Relaxed structures from a DFT study of one Zn atom on free-standing monolayer 1T-TiS2 with two S vacancies, one in each face and as close as they can be

They can include metastable forms and reference structures, such as a clean host or a free molecule. Learned potentials proposed many of the starting structures, and made any amorphous part.

A slab (S30Ti16Zn, net moment 2 μB), relaxed in r2SCAN+rVV10:
47
Lattice="13.645 0 0 -6.8225 11.8169 0 0 0 17" pbc="T T F"
S 4.313 2.49 7.027
S 11.013 2.526 6.994
S -0.851 5.437 7.029
S 2.609 5.41 7.035
S 9.328 5.382 7.004
S 7.697 8.27 6.99
S -2.541 8.363 7.025
S 0.864 8.38 7.048
S -0.835 11.375 7.028
S 0.815 2.39 7.107
S 7.662 2.467 7.076
S 5.974 5.397 7.077
S 4.273 8.435 7.134
S -4.348 11.332 7.104
S 2.618 11.303 7.129
Ti 2.733 1.583 8.361
Ti -0.996 1.932 8.448
Ti 0.9 4.518 8.434
Ti 11.011 4.558 8.441
Ti 9.448 7.257 8.44
Ti -0.859 7.391 8.406
Ti -5.658 9.984 8.44
Ti -2.47 10.347 8.426
Ti 6.014 1.486 8.537
Ti 9.317 1.512 8.454
Ti 7.662 4.424 8.544
Ti 4.296 4.472 8.539
Ti 2.5 7.301 8.462
Ti 5.964 7.307 8.459
Ti 0.745 10.336 8.455
Ti 3.967 10.172 8.67
S 11.235 0.498 9.786
S 6.047 9.489 9.784
S 4.206 0.498 9.864
S 7.68 0.496 9.91
S 2.532 3.399 9.864
S 5.964 3.445 9.945
S 9.379 3.448 9.891
S -0.87 3.576 9.931
S -2.529 6.423 9.903
S 0.828 6.407 9.889
S 4.265 6.41 9.916
S 7.676 6.398 9.893
S -4.167 9.281 9.924
S -0.865 9.343 9.885
S 2.436 9.292 10.01
Zn 6.797 11.803 9.993
